Relaxed structures: InAs0.375Sb0.625/In0.5625Ga0.4375Sb on InAs0.375Sb0.625(001)

Each layer is strained to the substrate's lattice, and an alloy is one quasirandom cell.

A superlattice of the two layers (As11Ga11In37Sb37), relaxed in r2SCAN:
96
Lattice="8.9972 0 0 0 8.9972 0 0 0 38.0443" pbc="T T T"
In 4.406 0.009 0.82
In 0.1 4.52 0.844
In 4.404 4.493 0.821
In 0.1 8.975 0.803
As 2.255 0.013 2.386
As 2.264 4.485 2.401
Sb 6.738 4.502 2.396
Sb 6.748 8.993 2.383
In 2.257 2.246 3.917
In 2.315 6.752 3.86
In 6.657 6.751 4.038
In 6.75 2.245 4.056
As 0.032 2.249 5.462
As 4.472 2.247 5.46
Sb 0.031 6.749 5.538
As 4.445 6.75 5.483
In 4.481 0.008 6.947
In 4.481 4.49 6.946
In 0.011 0.129 7.065
In 0.011 4.37 7.064
Sb 2.284 0.044 8.687
Sb 6.709 0.04 8.689
Sb 2.282 4.455 8.69
Sb 6.71 4.459 8.691
In 2.247 6.75 10.289
In 6.753 6.75 10.338
In 2.353 2.247 10.411
In 6.636 2.247 10.451
Sb 0.027 2.239 12.008
As 4.464 2.248 11.995
Sb 4.47 6.749 11.991
Sb 0.034 6.758 12.013
In 4.404 0.108 13.566
In 4.406 4.391 13.562
In 0.112 0.006 13.722
In 0.116 4.492 13.68
As 2.321 0.036 15.227
Sb 6.695 0.05 15.208
Sb 6.72 4.446 15.173
As 2.303 4.462 15.196
In 2.391 6.733 16.642
In 2.291 2.264 16.762
In 6.585 6.731 16.763
In 6.726 2.265 16.93
Sb 0.012 6.764 18.18
As 0.047 2.234 18.268
As 4.466 6.655 18.343
As 4.466 2.347 18.376
In 0.01 4.432 19.745
Ga 4.489 4.509 19.722
In 0.008 0.066 19.808
In 4.489 8.992 19.753
Sb 6.655 4.487 21.317
Sb 2.345 4.557 21.302
Sb 6.733 0.023 21.477
Sb 2.263 8.922 21.465
Ga 6.709 2.31 22.909
Ga 2.266 6.683 22.897
Ga 6.73 6.699 22.864
In 2.28 2.297 22.979
Sb 8.987 6.648 24.359
Sb 4.508 6.658 24.386
Sb 4.617 2.34 24.54
Sb 8.875 2.349 24.479
Ga 4.537 4.546 26.017
Ga 8.956 4.538 25.998
In 4.539 8.952 26.034
In 8.95 8.96 26.023
Sb 2.247 4.509 27.439
Sb 2.255 0.006 27.647
Sb 6.749 4.601 27.553
Sb 6.735 8.89 27.763
In 2.275 2.325 29.236
In 6.733 2.311 29.232
In 2.269 6.688 29.233
Ga 6.729 6.678 29.226
Sb 4.612 6.632 30.848
Sb 8.886 6.713 30.756
Sb -0.001 2.268 30.882
Sb 4.512 2.369 30.965
Ga 4.556 4.54 32.519
In 8.954 4.539 32.517
In 8.941 8.945 32.467
In 4.554 8.962 32.467
Sb 2.344 4.615 34.009
Sb 2.248 8.873 34.06
Sb 6.668 4.507 34.186
Sb 6.748 8.994 34.242
In 2.247 2.26 35.56
Ga 2.275 6.729 35.622
Ga 6.737 2.266 35.702
Ga 6.727 6.735 35.718
Sb 0.047 6.725 37.129
Sb 4.532 2.248 37.191
Sb 8.954 2.269 37.202
Sb 4.456 6.749 37.175
